Relaxed surfaces of Bi2Sc2Ni (R3m)

Miller indices refer to the conventional cell with roughly a = 4.3 Å, c = 41.4 Å. A slab's termination, or an adsorbate's site, needn't be the most stable one. Unless it was free, the lattice is the bulk crystal's, which may come from another functional.

A (01-18) slab (24 Bi, 12 Ni and 24 Sc atoms), relaxed in RPBE with the first 38 atoms held:
60
Lattice="8.8626 0 0 0 17.4944 0 0 0 24.294" pbc="T T F"
Ni 0 10.733 6.527
Ni 4.432 15.324 6.615
Bi 6.625 2.061 7.649
Bi 2.186 6.312 7.578
Bi 6.677 6.308 7.588
Bi 2.396 10.753 7.61
Bi 6.467 10.754 7.611
Bi 2.239 2.057 7.666
Bi 2.03 15.229 7.658
Bi 6.831 15.232 7.67
Sc 4.431 8.348 7.81
Sc 0 8.543 7.812
Sc 0.003 4.157 7.927
Sc 4.429 4.207 7.927
Sc 0.002 12.84 7.884
Sc 4.43 13.174 7.907
Sc 8.86 0.061 8.026
Sc 4.436 17.409 8.021
Ni 2.216 8.543 9.313
Ni 6.647 8.543 9.313
Ni 2.216 12.995 9.369
Ni 6.647 12.995 9.369
Bi 0 4.077 10.823
Bi 4.431 4.077 10.823
Sc 2.216 6.236 10.803
Sc 6.647 6.236 10.803
Sc 2.216 1.964 10.876
Sc 6.647 1.964 10.876
Bi 0 8.519 10.872
Bi 4.431 8.519 10.872
Sc 2.216 10.751 10.905
Sc 6.647 10.751 10.905
Bi 0 17.324 10.913
Bi 4.431 17.324 10.913
Bi 0 13.016 10.961
Bi 4.431 13.016 10.961
Sc 2.216 15.224 10.976
Sc 6.647 15.224 10.976
Ni 4.436 6.304 12.428
Ni 8.858 6.303 12.427
Ni 4.444 10.764 12.483
Ni 8.85 10.764 12.488
Sc 0.115 3.913 13.768
Sc 4.317 3.915 13.769
Sc 4.584 17.22 13.813
Sc 8.711 17.222 13.817
Sc 4.498 8.522 13.913
Sc 8.794 8.522 13.912
Sc 0.133 13.064 13.906
Sc 4.299 13.065 13.906
Bi 6.648 1.911 14.05
Bi 6.647 6.067 14.149
Bi 2.215 6.399 14.128
Bi 6.649 15.042 14.136
Bi 2.215 15.226 14.123
Bi 2.216 1.632 14.157
Bi 2.217 10.754 14.192
Bi 6.645 10.929 14.238
Ni 2.216 4.021 15.184
Ni 6.645 8.475 15.221

A (01-18) slab with H added as an adsorbate (24 Bi, 1 H, 12 Ni and 24 Sc atoms), relaxed in RPBE with the first 38 atoms held:
61
Lattice="8.8626 0 0 0 17.4944 0 0 0 24.294" pbc="T T F"
Ni 2.216 4.016 6.609
Ni 6.646 8.47 6.578
Bi 2.216 1.627 7.639
Bi 6.647 6.062 7.648
Bi 2.217 10.749 7.599
Bi 6.646 10.923 7.562
Bi 6.648 1.907 7.744
Bi 2.216 6.395 7.665
Bi 6.648 15.037 7.659
Bi 2.215 15.22 7.673
Sc 4.497 8.515 7.881
Sc 8.797 8.516 7.883
Sc 0.132 13.058 7.889
Sc 4.3 13.059 7.889
Sc 0.115 3.91 8.027
Sc 4.317 3.911 8.026
Sc 4.584 17.215 7.981
Sc 8.711 17.218 7.978
Ni 0 10.75 9.313
Ni 4.431 10.75 9.313
Ni 0 6.299 9.369
Ni 4.431 6.299 9.369
Bi 0 13.016 10.833
Bi 4.431 13.016 10.833
Sc 2.216 15.224 10.818
Sc 6.647 15.224 10.818
Sc 2.216 1.964 10.918
Sc 6.647 1.964 10.918
Bi 0 8.519 10.922
Bi 4.431 8.519 10.922
Sc 2.216 10.751 10.889
Sc 6.647 10.751 10.889
Bi 0 17.324 10.881
Bi 4.431 17.324 10.881
Bi 0 4.077 10.971
Bi 4.431 4.077 10.971
Sc 2.216 6.236 10.991
Sc 6.647 6.236 10.991
Ni 2.214 12.994 12.41
Ni 6.649 12.994 12.406
Ni 2.246 8.522 12.48
Ni 6.617 8.524 12.483
Sc 8.86 0.042 13.772
Sc 4.436 17.397 13.775
Sc 0.003 4.157 13.869
Sc 4.429 4.175 13.866
Sc 0.001 12.848 13.928
Sc 4.43 13.129 13.878
Sc 4.431 8.387 13.989
Bi 2.23 2.036 14.117
Bi 6.634 2.04 14.136
Sc 0 8.416 14.108
Bi 2.339 10.766 14.13
Bi 6.524 10.769 14.13
Bi 2.048 15.223 14.108
Bi 6.813 15.225 14.096
Bi 2.227 6.267 14.181
Bi 6.636 6.263 14.171
Ni 4.433 15.308 15.182
Ni -0.001 10.536 15.295
H 8.86 9.074 16.032

A (01-18) slab with H added as an adsorbate (24 Bi, 1 H, 12 Ni and 24 Sc atoms), relaxed in RPBE with the first 38 atoms held:
61
Lattice="8.8626 0 0 0 17.4944 0 0 0 24.294" pbc="T T F"
Ni 0 10.733 6.527
Ni 4.432 15.324 6.615
Bi 6.625 2.061 7.649
Bi 2.186 6.312 7.578
Bi 6.677 6.308 7.588
Bi 2.396 10.753 7.61
Bi 6.467 10.754 7.611
Bi 2.239 2.057 7.666
Bi 2.03 15.229 7.658
Bi 6.831 15.232 7.67
Sc 4.431 8.348 7.81
Sc 0 8.543 7.812
Sc 0.003 4.157 7.927
Sc 4.429 4.207 7.927
Sc 0.002 12.84 7.884
Sc 4.43 13.174 7.907
Sc 8.86 0.061 8.026
Sc 4.436 17.409 8.021
Ni 2.216 8.543 9.313
Ni 6.647 8.543 9.313
Ni 2.216 12.995 9.369
Ni 6.647 12.995 9.369
Bi 0 4.077 10.823
Bi 4.431 4.077 10.823
Sc 2.216 6.236 10.803
Sc 6.647 6.236 10.803
Sc 2.216 1.964 10.876
Sc 6.647 1.964 10.876
Bi 0 8.519 10.872
Bi 4.431 8.519 10.872
Sc 2.216 10.751 10.905
Sc 6.647 10.751 10.905
Bi 0 17.324 10.913
Bi 4.431 17.324 10.913
Bi 0 13.016 10.961
Bi 4.431 13.016 10.961
Sc 2.216 15.224 10.976
Sc 6.647 15.224 10.976
Ni 4.423 6.287 12.428
Ni 8.855 6.303 12.415
Ni 4.433 10.786 12.488
Ni 8.848 10.762 12.477
Sc 0.091 3.933 13.767
Sc 4.328 3.942 13.776
Sc 4.573 17.213 13.817
Sc 8.713 17.217 13.82
Sc 8.801 8.518 13.929
Sc 0.107 13.046 13.908
Sc 4.32 13.044 13.913
Bi 6.642 1.911 14.046
Sc 4.38 8.529 14.034
Bi 2.214 1.638 14.122
Bi 6.662 6.134 14.097
Bi 2.186 6.366 14.104
Bi 6.645 15.045 14.131
Bi 2.213 15.216 14.11
Bi 2.189 10.783 14.177
Bi 6.663 10.874 14.188
Ni 2.205 4.002 15.193
Ni 6.456 8.481 15.274
H 4.981 8.494 15.981
